Relaxed structures: F-43m TiPtSn(110) on Pm-3m TlBr(110)

3 cells of TiPtSn(110) on 4 of TlBr(110), with [1-1-2] along [001]; the film is strained by +4.5% and +4.5% in the plane and −4.1% along its normal. The learned potential PET-MAD placed the film on the substrate, for up to three pairs of terminations. DFT then relaxed up to 6 Å on each side of the interface, with the rest of the substrate held and the rest of the film rigid, and the same atoms of each slab alone.

The interface (28 Br, 33 Pt, 33 Sn, 33 Ti and 28 Tl atoms), relaxed in r2SCAN+rVV10:
155
Lattice="7.9045 0 0 0 11.1787 0 0 0 53.76" pbc="T T F"
Br 1.959 2.802 6.622
Br 5.911 2.802 6.622
Tl 3.936 5.584 6.616
Tl 7.888 5.584 6.616
Br 1.959 8.392 6.622
Br 5.911 8.392 6.622
Tl 3.936 11.173 6.616
Tl 7.888 11.173 6.616
Br 1.966 0.004 9.358
Br 5.918 0.004 9.358
Tl 3.947 2.797 9.367
Tl 7.899 2.797 9.367
Br 1.966 5.594 9.358
Br 5.918 5.594 9.358
Tl 3.947 8.387 9.367
Tl 7.899 8.387 9.367
Tl 0 0 12.239
Tl 3.952 0 12.239
Br 1.976 2.795 12.239
Br 5.928 2.795 12.239
Tl 0 5.589 12.239
Tl 3.952 5.589 12.239
Br 1.976 8.384 12.239
Br 5.928 8.384 12.239
Br 1.976 0 15.033
Br 5.928 0 15.033
Tl 0 2.795 15.033
Tl 3.952 2.795 15.033
Br 1.976 5.589 15.033
Br 5.928 5.589 15.033
Tl 0 8.384 15.033
Tl 3.952 8.384 15.033
Tl 0 0 17.828
Tl 3.952 0 17.828
Br 1.976 2.795 17.828
Br 5.928 2.795 17.828
Tl 0 5.589 17.828
Tl 3.952 5.589 17.828
Br 1.976 8.384 17.828
Br 5.928 8.384 17.828
Tl 0.004 8.239 20.49
Br 1.997 11.079 20.526
Br 5.813 11.156 20.5
Tl 3.933 2.722 20.558
Tl 7.845 3.009 20.602
Br 1.949 5.573 20.555
Br 5.867 5.564 20.648
Tl 3.892 8.463 20.706
Tl 7.747 0.141 22.967
Tl 1.968 2.487 23.527
Tl 3.805 5.467 23.607
Tl 6.324 8.356 23.623
Br 5.673 2.55 23.826
Br 1.882 8.289 23.798
Br 0.054 5.268 23.853
Br 4.144 10.725 24.52
Ti 5.145 1.517 26.145
Sn 5.189 7.102 26.121
Ti 2.438 9.163 26.147
Sn 7.757 10.904 26.064
Sn 2.686 3.398 26.214
Ti 7.662 5.403 26.269
Pt 7.821 8.143 26.339
Pt 2.455 0.646 26.363
Pt 5.237 4.339 26.377
Pt 1.2 4.383 28.244
Ti 3.877 5.288 28.232
Pt 3.836 8.123 28.22
Ti 6.488 9.018 28.223
Pt 6.458 0.614 28.266
Ti 1.204 1.557 28.251
Sn 6.618 3.305 28.318
Sn 1.351 7.088 28.274
Sn 3.937 10.822 28.317
Sn 2.605 3.382 30.335
Pt 5.174 4.364 30.35
Ti 7.787 5.304 30.338
Sn 5.23 7.115 30.324
Pt 7.806 8.075 30.342
Ti 2.515 9.022 30.343
Sn 7.871 10.818 30.345
Pt 2.524 0.634 30.368
Ti 5.148 1.572 30.363
Pt 6.485 0.63 32.438
Ti 1.215 1.561 32.436
Sn 6.553 3.377 32.437
Pt 1.215 4.356 32.438
Ti 3.85 5.287 32.436
Sn 1.284 7.103 32.437
Pt 3.85 8.082 32.438
Ti 6.485 9.014 32.436
Sn 3.918 10.829 32.437
Pt 2.532 0.63 34.533
Ti 5.168 1.561 34.532
Sn 2.601 3.377 34.532
Pt 5.167 4.356 34.533
Ti 7.802 5.287 34.532
Sn 5.236 7.103 34.532
Pt 7.802 8.082 34.533
Ti 2.533 9.014 34.532
Sn 7.871 10.829 34.532
Pt 6.485 0.63 36.629
Ti 1.215 1.561 36.627
Sn 6.553 3.377 36.627
Pt 1.215 4.356 36.629
Ti 3.85 5.287 36.627
Sn 1.284 7.103 36.627
Pt 3.85 8.082 36.629
Ti 6.485 9.014 36.627
Sn 3.918 10.829 36.627
Pt 2.532 0.63 38.724
Ti 5.168 1.561 38.722
Sn 2.601 3.377 38.722
Pt 5.167 4.356 38.724
Ti 7.802 5.287 38.722
Sn 5.236 7.103 38.722
Pt 7.802 8.082 38.724
Ti 2.533 9.014 38.722
Sn 7.871 10.829 38.722
Pt 6.485 0.63 40.819
Ti 1.215 1.561 40.817
Sn 6.553 3.377 40.818
Pt 1.215 4.356 40.819
Ti 3.85 5.287 40.817
Sn 1.284 7.103 40.818
Pt 3.85 8.082 40.819
Ti 6.485 9.014 40.817
Sn 3.918 10.829 40.818
Pt 2.527 0.632 42.896
Ti 5.161 1.571 42.881
Sn 2.595 3.381 42.917
Pt 5.162 4.359 42.896
Ti 7.795 5.297 42.881
Sn 5.23 7.108 42.917
Pt 7.797 8.085 42.896
Ti 2.526 9.023 42.881
Sn 7.865 10.834 42.917
Sn 6.576 3.365 44.939
Sn 1.307 7.091 44.939
Sn 3.942 10.817 44.939
Pt 6.458 0.651 45.003
Ti 1.198 1.58 45.014
Pt 1.188 4.377 45.003
Ti 3.833 5.306 45.014
Pt 3.823 8.104 45.003
Ti 6.467 9.033 45.014
Pt 2.503 0.657 46.907
Ti 4.993 1.692 46.889
Pt 5.138 4.383 46.907
Ti 7.628 5.419 46.889
Pt 7.773 8.109 46.907
Ti 2.358 9.145 46.889
Sn 2.57 3.406 47.155
Sn 5.205 7.133 47.155
Sn 7.84 10.859 47.155

The strained slab of F-43m TiPtSn(110) alone (33 Pt, 33 Sn and 33 Ti atoms), relaxed in r2SCAN+rVV10:
99
Lattice="7.9045 0 0 0 11.1787 0 0 0 34.56" pbc="T T F"
Sn 2.479 3.434 6.707
Sn 7.682 10.939 6.686
Sn 5.309 7.011 6.921
Pt 2.46 0.66 7.045
Ti 4.994 1.652 7.005
Pt 5.139 4.291 7.044
Ti 7.716 5.327 6.967
Pt 7.79 8.107 7.052
Ti 2.202 9.218 7.096
Ti 1.133 1.58 8.923
Pt 1.148 4.375 8.946
Ti 3.762 5.277 8.895
Pt 3.773 8.11 8.893
Ti 6.422 9.072 8.917
Pt 6.4 0.663 8.955
Sn 6.546 3.362 9.018
Sn 1.271 7.071 9.01
Sn 3.9 10.818 8.991
Sn 2.551 3.375 11.032
Ti 7.724 5.313 11.049
Sn 5.178 7.115 11.007
Ti 2.459 9.032 11.032
Sn 7.822 10.838 11.031
Pt 2.478 0.633 11.053
Ti 5.087 1.587 11.054
Pt 5.105 4.37 11.055
Pt 7.747 8.098 11.053
Pt 6.433 0.636 13.129
Ti 1.163 1.567 13.127
Sn 6.501 3.383 13.128
Pt 1.163 4.362 13.129
Ti 3.798 5.293 13.127
Sn 1.231 7.109 13.128
Pt 3.798 8.088 13.129
Ti 6.433 9.02 13.127
Sn 3.866 10.835 13.128
Pt 2.48 0.636 15.225
Ti 5.115 1.567 15.223
Sn 2.549 3.383 15.223
Pt 5.115 4.362 15.225
Ti 7.75 5.293 15.223
Sn 5.184 7.109 15.223
Pt 7.75 8.088 15.225
Ti 2.481 9.02 15.223
Sn 7.818 10.835 15.223
Pt 6.433 0.636 17.32
Ti 1.163 1.567 17.318
Sn 6.501 3.383 17.318
Pt 1.163 4.362 17.32
Ti 3.798 5.293 17.318
Sn 1.231 7.109 17.318
Pt 3.798 8.088 17.32
Ti 6.433 9.02 17.318
Sn 3.866 10.835 17.318
Pt 2.48 0.636 19.415
Ti 5.115 1.567 19.413
Sn 2.549 3.383 19.413
Pt 5.115 4.362 19.415
Ti 7.75 5.293 19.413
Sn 5.184 7.109 19.413
Pt 7.75 8.088 19.415
Ti 2.481 9.02 19.413
Sn 7.818 10.835 19.413
Pt 6.433 0.636 21.51
Ti 1.163 1.567 21.508
Sn 6.501 3.383 21.509
Pt 1.163 4.362 21.51
Ti 3.798 5.293 21.508
Sn 1.231 7.109 21.509
Pt 3.798 8.088 21.51
Ti 6.433 9.02 21.508
Sn 3.866 10.835 21.509
Pt 2.475 0.638 23.587
Ti 5.109 1.577 23.572
Sn 2.543 3.388 23.608
Pt 5.11 4.365 23.587
Ti 7.743 5.303 23.572
Sn 5.178 7.114 23.608
Pt 7.745 8.091 23.587
Ti 2.474 9.029 23.572
Sn 7.813 10.84 23.608
Sn 6.524 3.371 25.63
Sn 1.255 7.097 25.63
Sn 3.889 10.823 25.63
Pt 6.406 0.657 25.695
Ti 1.146 1.586 25.705
Pt 1.136 4.383 25.695
Ti 3.78 5.313 25.705
Pt 3.771 8.11 25.695
Ti 6.415 9.039 25.705
Pt 2.451 0.663 27.598
Ti 4.941 1.698 27.58
Pt 5.086 4.389 27.598
Ti 7.576 5.425 27.58
Pt 7.721 8.115 27.598
Ti 2.306 9.151 27.58
Sn 2.518 3.412 27.846
Sn 5.153 7.139 27.846
Sn 7.788 10.865 27.846
